Relaxed structures from a DFT study of a vacancy of As in InGaAs2 (P-4m2)

They can include metastable forms and reference structures, such as a clean host or a free molecule. Learned potentials proposed many of the starting structures, and made any amorphous part.

A periodic cell (As127Ga64In64, charge +1), relaxed in r2SCAN:
255
Lattice="-16.6121 0 11.8449 16.6121 0 11.8449 0 16.6121 -11.8449" pbc="T T T"
As -0.002 14.544 -10.248
Ga -2.055 14.56 -8.86
Ga 2.05 14.562 -8.858
In -4.14 16.581 -5.962
In 4.135 16.583 -5.96
In -0.002 8.368 -5.918
In -0.002 12.623 -5.914
As -0.002 14.814 -4.387
As -0.002 6.268 -4.332
As -4.153 10.385 -4.326
As 4.149 10.386 -4.326
As -0.002 10.484 -4.345
As -8.308 14.529 -4.326
As -4.161 14.539 -4.33
As 4.158 14.54 -4.33
As 8.304 14.53 -4.325
Ga -2.074 6.24 -2.963
Ga 2.07 6.241 -2.963
Ga -6.228 10.378 -2.962
Ga -2.07 10.402 -2.972
Ga 2.066 10.403 -2.972
Ga 6.224 10.378 -2.961
Ga -6.236 14.529 -2.962
Ga 6.232 14.529 -2.961
Ga -2.061 14.554 -3.016
Ga 2.059 14.555 -3.016
As -2.073 8.321 -1.606
As 2.07 8.322 -1.606
As -6.23 12.456 -1.599
As -2.067 12.491 -1.623
As 2.064 12.492 -1.623
As 6.227 12.456 -1.599
As -10.39 16.608 -1.603
As -6.245 16.608 -1.596
As -2.077 16.602 -1.583
As 2.074 16.602 -1.582
As 6.241 16.608 -1.596
As 10.386 16.608 -1.602
In -0.002 0.013 0.003
In -0.002 4.139 0.003
In -4.148 4.158 -0.008
In 4.144 4.158 -0.008
In -8.306 8.308 -0.003
In -4.142 8.296 0.007
In -0.002 8.3 -0.001
In 4.138 8.296 0.007
In 8.302 8.308 -0.002
In -12.474 12.468 0.007
In -8.31 12.456 -0.002
In -4.144 12.456 -0.016
In -0.001 12.458 -0.012
In 4.141 12.456 -0.015
In 8.306 12.456 -0.003
In 12.47 12.467 0.006
In -12.468 16.606 -0.008
In -8.324 16.608 0.006
In -4.192 16.606 0.03
In 4.189 16.606 0.03
In 8.32 16.608 0.007
In 12.464 16.605 -0.008
As -4.164 2.076 1.577
As -0.002 2.076 1.61
As 4.159 2.076 1.578
As -8.303 6.234 1.599
As -4.135 6.216 1.613
As -0.002 6.22 1.598
As 4.13 6.216 1.613
As 8.299 6.233 1.599
As -12.471 10.383 1.594
As -8.308 10.382 1.597
As -4.145 10.381 1.594
As -0.002 10.382 1.592
As 4.141 10.381 1.594
As 8.304 10.382 1.597
As 12.467 10.382 1.594
As -12.481 14.548 1.613
As -8.313 14.531 1.599
As -4.154 14.519 1.604
As -0.002 14.536 1.588
As 4.15 14.52 1.604
As 8.308 14.53 1.599
As 12.477 14.547 1.612
Ga -2.109 2.075 2.954
Ga 2.104 2.076 2.955
Ga -10.376 6.231 2.964
Ga -6.223 6.231 2.956
Ga -2.055 6.204 2.986
Ga 2.05 6.202 2.988
Ga 6.219 6.23 2.957
Ga 10.372 6.231 2.964
Ga -14.545 10.391 2.963
Ga -10.389 10.38 2.954
Ga -6.227 10.384 2.954
Ga -2.071 10.373 2.963
Ga 2.067 10.373 2.963
Ga 6.223 10.384 2.954
Ga 10.385 10.38 2.954
Ga 14.541 10.391 2.963
Ga -10.393 14.534 2.956
Ga -6.24 14.533 2.964
Ga -2.074 14.533 2.965
Ga 2.07 14.533 2.965
Ga 6.236 14.533 2.964
Ga 10.388 14.533 2.956
As -6.234 4.151 4.315
As 6.229 4.151 4.316
As -10.385 8.308 4.323
As -6.228 8.308 4.318
As -2.072 8.287 4.329
As 2.068 8.286 4.329
As 6.224 8.307 4.318
As 10.381 8.308 4.323
As -14.544 12.478 4.329
As -10.388 12.457 4.318
As -6.231 12.456 4.323
As -2.074 12.45 4.323
As 2.071 12.45 4.323
As 6.227 12.456 4.323
As 10.384 12.456 4.318
As 14.541 12.477 4.329
As -6.233 16.608 4.326
As -2.08 16.603 4.335
As 2.076 16.603 4.335
As 6.229 16.608 4.326
As -2.025 0.037 4.356
As 2.019 0.039 4.359
As -2.024 4.113 4.357
As 2.018 4.112 4.359
In -12.456 4.159 5.93
In -8.304 4.161 5.921
In -4.139 4.183 5.882
In 4.134 4.181 5.884
In 8.3 4.161 5.921
In 12.452 4.159 5.93
In -0.002 8.141 5.931
In -12.463 8.309 5.92
In -8.304 8.311 5.918
In -4.154 8.307 5.918
In 4.15 8.306 5.918
In 8.3 8.31 5.918
In 12.459 8.308 5.92
In -0.002 12.396 5.927
In -12.462 12.457 5.918
In -8.312 12.454 5.918
In -4.153 12.456 5.92
In 4.149 12.456 5.92
In 8.308 12.453 5.918
In 12.458 12.457 5.917
In -8.312 16.603 5.921
In -4.16 16.605 5.93
In -0.002 16.594 5.934
In 4.156 16.605 5.93
In 8.309 16.603 5.921
In -0.005 0.548 6.035
In -0.005 3.603 6.037
As -12.472 2.076 7.518
As -8.348 2.076 7.51
As -4.269 2.076 7.467
As 4.266 2.076 7.471
As 8.345 2.076 7.51
As 12.468 2.076 7.518
As -0.002 5.951 7.457
As -12.462 6.237 7.523
As -8.308 6.235 7.519
As -4.161 6.225 7.515
As 4.158 6.224 7.515
As 8.304 6.234 7.52
As 12.458 6.236 7.523
As -0.002 10.28 7.5
As -8.308 10.382 7.523
As -4.153 10.379 7.519
As 4.149 10.379 7.519
As 8.304 10.382 7.523
As -4.155 14.528 7.523
As -0.002 14.496 7.513
As 4.15 14.528 7.523
Ga -2.061 6.211 8.829
Ga 2.059 6.209 8.828
Ga -10.41 2.076 8.889
Ga -6.313 2.076 8.901
Ga 6.312 2.076 8.901
Ga 10.406 2.076 8.889
Ga 14.54 2.076 8.885
Ga -10.386 6.234 8.883
Ga -6.236 6.235 8.883
Ga 6.232 6.235 8.883
Ga 10.382 6.234 8.884
Ga -6.228 10.386 8.883
Ga -2.07 10.362 8.872
Ga 2.067 10.361 8.873
Ga 6.224 10.386 8.884
Ga -6.231 14.531 8.883
Ga -2.074 14.524 8.881
Ga 2.07 14.524 8.881
Ga 6.227 14.53 8.883
Ga -2.532 2.076 9.131
Ga 2.531 2.076 9.137
As -14.544 4.159 10.239
As -10.39 4.156 10.242
As -6.245 4.156 10.249
As 6.242 4.156 10.249
As 10.386 4.156 10.243
As 14.54 4.158 10.239
As -6.231 8.308 10.246
As -2.067 8.273 10.222
As 2.065 8.272 10.222
As 6.227 8.308 10.246
As -2.073 12.443 10.239
As 2.07 12.443 10.239
As -2.072 16.606 10.239
As 2.068 16.606 10.239
As -2.077 4.162 10.262
As 2.075 4.162 10.264
As -10.392 8.304 10.253
As 10.388 8.304 10.253
As -6.224 12.46 10.252
As 6.221 12.46 10.252
In -4.144 8.307 11.829
In -0.001 8.306 11.833
In 4.141 8.307 11.83
In -0.002 12.464 11.844
In -0.002 0.037 11.885
In -0.002 4.115 11.885
In -8.324 4.156 11.852
In -4.192 4.159 11.875
In 4.189 4.158 11.875
In 8.32 4.156 11.853
As -8.309 2.076 13.443
As 8.305 2.076 13.443
As -4.154 6.245 13.449
As -0.002 6.228 13.433
As 4.15 6.244 13.449
As -0.002 10.382 13.436
As -4.16 2.076 13.459
As -0.003 2.076 13.498
As 4.156 2.076 13.459
Ga -10.39 2.076 14.795
Ga -6.245 2.076 14.817
Ga -2.096 2.076 14.84
Ga 2.091 2.076 14.839
Ga 6.24 2.076 14.818
Ga 10.385 2.076 14.795
Ga -2.074 6.231 14.81
Ga 2.07 6.232 14.81
As -10.383 0.001 16.16
As 10.378 0 16.16
As -6.233 4.156 16.17
As -2.08 4.161 16.18
As 2.076 4.161 16.18
As 6.229 4.156 16.171
As -2.075 8.314 16.168
As 2.071 8.314 16.168
In -0.002 4.17 17.779
As -0.002 2.076 19.361
Ga 2.069 2.076 20.729

A periodic cell (As127Ga64In64, charge +1), relaxed in HSE06:
255
Lattice="-16.6389 0 11.8529 16.6389 0 11.8529 0 16.6389 -11.8529" pbc="T T T"
As -0.04 14.608 -10.286
Ga 2.054 14.581 -8.912
In 0.004 8.334 -5.934
In -4.167 12.484 -5.917
In 0.007 12.484 -5.917
In 4.151 12.49 -5.932
As 0.003 6.251 -4.336
As -4.164 10.402 -4.327
As 0.004 10.402 -4.327
As 4.159 10.405 -4.337
As -8.336 14.564 -4.325
As -4.166 14.565 -4.324
As 0.006 14.565 -4.324
As 4.175 14.563 -4.325
As 8.351 14.569 -4.309
Ga 2.085 6.244 -2.964
Ga -2.08 6.323 -2.982
Ga -2.08 10.423 -2.968
Ga 2.085 10.399 -2.963
Ga 6.236 10.402 -2.963
Ga -10.42 14.567 -2.953
Ga -6.252 14.563 -2.961
Ga -2.08 14.564 -2.964
Ga 2.091 14.563 -2.961
Ga 6.259 14.567 -2.953
Ga 10.416 14.576 -2.908
As 2.085 8.318 -1.593
As -2.08 8.359 -1.584
As -6.248 12.479 -1.597
As -2.08 12.49 -1.593
As 2.088 12.479 -1.597
As 6.244 12.481 -1.594
As -2.08 4.275 -1.544
In -4.191 4.145 0.037
In 0.03 4.145 0.037
In 4.16 4.158 0.005
In -4.168 8.314 0.002
In 0.009 8.314 0.002
In 4.165 8.314 0.004
In 8.314 8.324 0.004
In -12.479 12.48 0.005
In -8.323 12.48 0.001
In -4.167 12.474 -0.009
In 0.007 12.474 -0.009
In 4.163 12.48 0.001
In 8.319 12.48 0.005
In 12.448 12.494 0.037
As -4.12 2.031 1.567
As -0.041 2.031 1.567
As 4.139 2.072 1.59
As -8.321 6.236 1.6
As -4.158 6.24 1.604
As -0.002 6.241 1.604
As 4.161 6.236 1.601
As 8.316 6.239 1.595
As -12.478 10.402 1.6
As -8.323 10.399 1.594
As -4.163 10.397 1.592
As 0.003 10.397 1.592
As 4.163 10.399 1.595
As 8.318 10.403 1.601
As 12.481 10.398 1.604
As -12.5 14.566 1.59
As -8.33 14.562 1.594
As -4.169 14.557 1.582
As 0.008 14.557 1.582
As 4.169 14.562 1.595
As 8.339 14.566 1.59
As 12.519 14.607 1.567
Ga 2.054 2.057 2.94
Ga -2.08 14.541 2.927
Ga 10.424 14.581 2.94
Ga -2.08 2.113 2.975
Ga 6.229 2.072 2.961
Ga -10.401 6.235 2.97
Ga -6.241 6.231 2.969
Ga -2.08 6.234 2.974
Ga 2.082 6.231 2.969
Ga 6.241 6.235 2.97
Ga 10.396 6.249 2.958
Ga -14.557 10.407 2.968
Ga -10.397 10.403 2.97
Ga -6.243 10.389 2.958
Ga -2.08 10.385 2.951
Ga 2.083 10.389 2.959
Ga 6.238 10.403 2.97
Ga 10.397 10.408 2.969
Ga 14.559 10.405 2.974
Ga 14.559 14.526 2.975
Ga -10.41 14.566 2.961
Ga -6.243 14.563 2.957
Ga 2.083 14.563 2.957
Ga 6.249 14.566 2.961
As -2.08 0 4.321
As 2.07 0 4.333
As -6.228 4.141 4.32
As 2.068 4.141 4.32
As 6.239 4.149 4.336
As -10.399 8.319 4.333
As -6.244 8.314 4.331
As -2.08 8.318 4.332
As 2.084 8.314 4.331
As 6.24 8.319 4.333
As 10.395 8.324 4.331
As -14.571 12.497 4.32
As -10.4 12.489 4.336
As -6.256 12.479 4.323
As -2.08 12.473 4.313
As 2.096 12.479 4.323
As 6.239 12.489 4.336
As 10.411 12.498 4.32
As -2.08 4.171 4.357
As 14.559 12.468 4.357
In -8.315 0 5.927
In -4.148 0 5.925
In -0.013 0 5.924
In 4.154 -0.001 5.927
In 8.318 -0.001 5.937
In -12.479 4.15 5.941
In -8.312 4.148 5.921
In 4.151 4.148 5.921
In 8.319 4.15 5.941
In -4.167 4.155 5.937
In 0.007 4.155 5.936
In -12.477 8.321 5.928
In -8.322 8.317 5.928
In -4.164 8.305 5.919
In 0.004 8.305 5.919
In 4.162 8.317 5.928
In 8.317 8.321 5.928
In 12.475 8.334 5.919
In -4.168 12.442 5.891
In 0.007 12.441 5.892
In -8.321 12.488 5.941
In 4.16 12.488 5.941
In 8.327 12.491 5.921
As -12.512 2.069 7.544
As -8.336 2.075 7.528
As -4.166 2.074 7.529
As 0.006 2.074 7.529
As 4.175 2.074 7.528
As 8.352 2.068 7.544
As 12.465 2.08 7.498
As -12.477 6.238 7.521
As -8.319 6.233 7.516
As -4.164 6.237 7.527
As 0.004 6.237 7.526
As 4.159 6.233 7.516
As 8.317 6.238 7.521
As 12.476 6.251 7.517
As -8.322 10.4 7.522
As -4.163 10.387 7.517
As 0.003 10.387 7.517
As 4.162 10.4 7.521
As 8.321 10.405 7.516
As -4.175 14.559 7.499
As 0.014 14.559 7.499
As 4.127 14.569 7.544
Ga 14.559 2.549 8.623
Ga -2.08 14.091 8.623
Ga -14.577 2.062 8.945
Ga -10.42 2.071 8.9
Ga -6.252 2.075 8.892
Ga -2.08 2.074 8.889
Ga 2.091 2.075 8.891
Ga 6.26 2.071 8.9
Ga 10.416 2.062 8.945
Ga -10.396 6.236 8.89
Ga -6.245 6.24 8.891
Ga -2.08 6.216 8.885
Ga 2.085 6.239 8.89
Ga 6.236 6.236 8.89
Ga 10.394 6.244 8.889
Ga -2.08 10.316 8.871
Ga -6.245 10.395 8.889
Ga 2.085 10.395 8.889
Ga 6.243 10.402 8.89
Ga 10.394 10.399 8.89
Ga 2.062 14.576 8.945
As -10.502 -0.001 10.278
As -6.28 0 10.266
As -2.08 0 10.262
As 2.119 0 10.265
As 6.341 -0.001 10.278
As 10.68 0 10.322
As -2.08 4.149 10.26
As -14.563 4.165 10.263
As -10.404 4.157 10.259
As -6.248 4.159 10.256
As 2.088 4.159 10.255
As 6.244 4.157 10.259
As 10.403 4.165 10.262
As -10.399 8.319 10.255
As -6.245 8.321 10.26
As -2.08 8.28 10.269
As 2.086 8.32 10.26
As 6.24 8.319 10.255
As 10.394 8.318 10.26
As -2.08 12.364 10.309
As -6.236 12.474 10.262
As 2.075 12.473 10.262
As 6.235 12.481 10.259
In -12.645 0 11.843
In -8.383 0 11.847
In -4.178 0 11.84
In 0.017 0 11.84
In 4.222 0 11.847
In 8.484 0 11.843
In 13.025 0 11.759
In 16.092 0 11.759
In -4.167 4.165 11.844
In 0.007 4.165 11.844
In -8.324 4.158 11.854
In 4.163 4.158 11.854
In 8.319 4.158 11.858
In -4.168 8.324 11.855
In 0.009 8.324 11.854
In 4.165 8.324 11.857
In 8.314 8.314 11.857
In 0.03 12.494 11.89
As -8.33 2.076 13.447
As -4.169 2.081 13.435
As 0.009 2.081 13.435
As 4.169 2.076 13.447
As 8.34 2.072 13.443
As -4.163 6.241 13.445
As 0.004 6.241 13.445
As 4.163 6.239 13.447
As -0.001 10.398 13.457
Ga -6.243 2.075 14.81
Ga -2.08 2.098 14.78
Ga 2.083 2.075 14.81
Ga 6.25 2.072 14.814
Ga 10.425 2.057 14.793
Ga 2.083 6.249 14.811
Ga -2.08 6.254 14.803
As -2.08 0 16.126
As -10.4 -0.001 16.19
As -6.24 0 16.192
As 2.079 0 16.192
As 6.239 0 16.19
As 10.408 0 16.186
As 6.24 4.149 16.189
As -6.256 4.159 16.175
As -2.08 4.165 16.166
As 2.096 4.159 16.175
As -2.08 8.321 16.184
As 2.085 8.324 16.184
In -4.122 0 17.735
In -0.039 0 17.735
In -4.168 4.197 17.744
In 0.007 4.197 17.744
In 4.16 0 17.79
As 0.014 2.08 19.351
As 1.798 0 22.176

A periodic cell (As127Ga64In64, charge +1), relaxed in DD-r2SCAN (8% exact exchange):
255
Lattice="-16.578 0 11.8196 16.578 0 11.8196 0 16.578 -11.8196" pbc="T T T"
As -0.04 14.559 -10.259
Ga 2.045 14.529 -8.89
In 0.003 8.304 -5.917
In -4.151 12.44 -5.901
In 0.006 12.44 -5.901
In 4.134 12.446 -5.916
As 0.003 6.23 -4.319
As -4.149 10.365 -4.311
As 0.003 10.365 -4.311
As 4.142 10.368 -4.321
As -8.305 14.511 -4.309
As -4.151 14.512 -4.309
As 0.005 14.512 -4.309
As 4.16 14.511 -4.309
As 8.32 14.517 -4.292
Ga 2.077 6.222 -2.955
Ga -2.073 6.3 -2.972
Ga -2.073 10.386 -2.959
Ga 2.076 10.362 -2.954
Ga 6.212 10.365 -2.955
Ga -6.229 14.51 -2.953
Ga -2.073 14.512 -2.956
Ga 2.083 14.51 -2.953
Ga -10.382 14.514 -2.944
Ga 6.236 14.514 -2.944
Ga 10.378 14.522 -2.9
As -2.073 8.329 -1.583
As 2.077 8.289 -1.592
As -6.225 12.434 -1.596
As -2.073 12.445 -1.591
As 2.079 12.434 -1.596
As 6.22 12.436 -1.593
As -2.073 4.259 -1.542
In -4.176 4.129 0.038
In 0.03 4.129 0.038
In 4.146 4.143 0.005
In -4.154 8.284 0.002
In 0.008 8.284 0.002
In 4.149 8.285 0.005
In 8.283 8.294 0.005
In -12.432 12.435 0.005
In -8.292 12.435 0.002
In -4.152 12.428 -0.008
In 0.006 12.428 -0.008
In 4.147 12.435 0.002
In 8.287 12.435 0.005
In 12.402 12.449 0.038
As -4.106 2.019 1.561
As -0.04 2.019 1.561
As 4.124 2.065 1.589
As -8.292 6.213 1.6
As -4.144 6.218 1.603
As -0.002 6.218 1.603
As 4.146 6.213 1.6
As 8.286 6.217 1.595
As -12.432 10.365 1.6
As -8.292 10.361 1.595
As -4.148 10.36 1.592
As 0.003 10.36 1.592
As 4.147 10.361 1.595
As 8.286 10.365 1.6
As 12.434 10.36 1.603
As -12.454 14.513 1.589
As -8.299 14.51 1.595
As -4.154 14.504 1.583
As 0.008 14.504 1.583
As 4.153 14.51 1.595
As 8.308 14.513 1.589
As 12.472 14.559 1.561
Ga 2.045 2.049 2.93
Ga -2.073 10.348 2.943
Ga -2.073 14.488 2.921
Ga 10.387 14.529 2.93
Ga -2.073 2.103 2.963
Ga 6.206 2.065 2.953
Ga -10.364 6.213 2.963
Ga -6.219 6.208 2.96
Ga -2.073 6.212 2.966
Ga 2.073 6.208 2.96
Ga 6.218 6.213 2.963
Ga 10.358 6.226 2.952
Ga -14.505 10.37 2.96
Ga -10.36 10.366 2.963
Ga -6.22 10.352 2.952
Ga 2.074 10.352 2.952
Ga 6.214 10.366 2.963
Ga 10.359 10.37 2.96
Ga 14.505 10.367 2.966
Ga -10.372 14.513 2.953
Ga -6.22 14.51 2.95
Ga 2.074 14.51 2.95
Ga 6.226 14.513 2.953
Ga 14.505 14.475 2.963
As -2.073 0 4.304
As 2.062 0 4.316
As -6.205 4.125 4.302
As 2.059 4.125 4.302
As 6.215 4.134 4.32
As -2.073 4.154 4.338
As -10.362 8.289 4.317
As -6.222 8.284 4.315
As -2.073 8.288 4.316
As 2.076 8.284 4.316
As 6.216 8.289 4.317
As 10.356 8.294 4.315
As -10.363 12.444 4.32
As -6.234 12.435 4.309
As -2.073 12.429 4.3
As 2.088 12.435 4.309
As 6.217 12.444 4.32
As 14.505 12.424 4.338
As -14.519 12.453 4.302
As 10.373 12.453 4.302
In -8.284 0 5.91
In -4.132 0 5.907
In -0.014 0 5.907
In 4.138 0 5.91
In 8.287 0 5.921
In -12.432 4.135 5.925
In -8.28 4.132 5.903
In -4.151 4.139 5.918
In 0.006 4.138 5.918
In 4.134 4.132 5.903
In 8.286 4.135 5.925
In 12.425 4.182 5.878
In -12.432 8.291 5.912
In -8.292 8.287 5.912
In -4.149 8.274 5.903
In 0.003 8.274 5.903
In 4.146 8.287 5.912
In 8.286 8.291 5.912
In 12.429 8.304 5.903
In -8.292 12.443 5.925
In -4.152 12.396 5.878
In 0.007 12.396 5.878
In 4.146 12.443 5.925
In 8.298 12.446 5.903
As -12.466 2.062 7.528
As -8.305 2.067 7.511
As -4.151 2.066 7.511
As 0.005 2.066 7.511
As 4.16 2.067 7.511
As 8.32 2.061 7.527
As 12.422 2.072 7.486
As -12.431 6.216 7.505
As -8.288 6.21 7.498
As -4.149 6.213 7.508
As 0.003 6.213 7.508
As 4.142 6.21 7.498
As 8.286 6.216 7.505
As 12.429 6.23 7.501
As -4.149 10.349 7.501
As 0.003 10.349 7.501
As -8.292 10.362 7.505
As 4.147 10.362 7.505
As 8.29 10.368 7.498
As -4.156 14.506 7.486
As 0.011 14.506 7.486
As 4.112 14.517 7.528
Ga 14.505 2.534 8.608
Ga -2.073 14.044 8.608
Ga -2.073 10.278 8.848
Ga -14.524 2.056 8.919
Ga -10.382 2.064 8.875
Ga -6.229 2.068 8.867
Ga -2.073 2.067 8.864
Ga 2.083 2.068 8.867
Ga 6.236 2.064 8.875
Ga 10.378 2.056 8.919
Ga -10.358 6.213 8.865
Ga -6.222 6.216 8.865
Ga -2.073 6.192 8.86
Ga 2.076 6.216 8.865
Ga 6.212 6.213 8.865
Ga 10.355 6.222 8.865
Ga -6.223 10.357 8.865
Ga 2.077 10.357 8.865
Ga 6.22 10.365 8.865
Ga 10.356 10.362 8.865
Ga 2.054 14.522 8.919
As -10.464 0 10.246
As -6.257 0 10.234
As -2.073 0 10.23
As 2.111 0 10.234
As 6.318 0 10.246
As -10.365 4.142 10.227
As -6.225 4.144 10.223
As -2.073 4.133 10.228
As 2.079 4.144 10.223
As 6.22 4.142 10.227
As -14.51 4.151 10.231
As 10.364 4.151 10.231
As -2.073 8.249 10.237
As -10.362 8.289 10.223
As -6.223 8.29 10.228
As 2.077 8.29 10.228
As 6.216 8.289 10.223
As 10.355 8.289 10.228
As -6.214 12.428 10.231
As 2.068 12.428 10.231
As 6.212 12.436 10.227
As 10.64 0 10.289
As -2.073 12.319 10.278
In 12.982 0 11.711
In 16.028 0 11.711
In -12.599 0 11.81
In -8.353 0 11.814
In -4.163 0 11.807
In 0.017 0 11.807
In 4.207 0 11.814
In 8.453 0 11.81
In -8.292 4.143 11.822
In -4.152 4.15 11.812
In 0.006 4.15 11.812
In 4.147 4.143 11.822
In 8.287 4.143 11.825
In -4.154 8.294 11.822
In 0.008 8.294 11.822
In 4.149 8.294 11.824
In 8.283 8.285 11.824
In 0.03 12.449 11.858
As -8.299 2.068 13.414
As -4.154 2.074 13.403
As 0.008 2.074 13.403
As 4.153 2.068 13.414
As 8.308 2.065 13.408
As -4.148 6.218 13.412
As 0.003 6.218 13.412
As 4.147 6.217 13.414
As -0.002 10.36 13.423
Ga 10.387 2.049 14.749
Ga -2.073 2.09 14.74
Ga -6.22 2.068 14.77
Ga 2.074 2.068 14.77
Ga 6.226 2.065 14.772
Ga -2.073 6.23 14.763
Ga 2.074 6.226 14.771
As -10.362 0 16.141
As -6.217 0 16.145
As -2.073 0 16.08
As 2.071 0 16.145
As 6.216 0 16.141
As 10.37 0 16.136
As -6.234 4.143 16.129
As -2.073 4.15 16.119
As 2.088 4.143 16.129
As 6.217 4.134 16.14
As -2.073 8.29 16.136
As 2.076 8.294 16.135
In -4.108 0 17.688
In -0.038 0 17.688
In 4.146 0 17.74
In 0.007 4.182 17.697
As 0.011 2.072 19.306
As 1.793 0 22.108
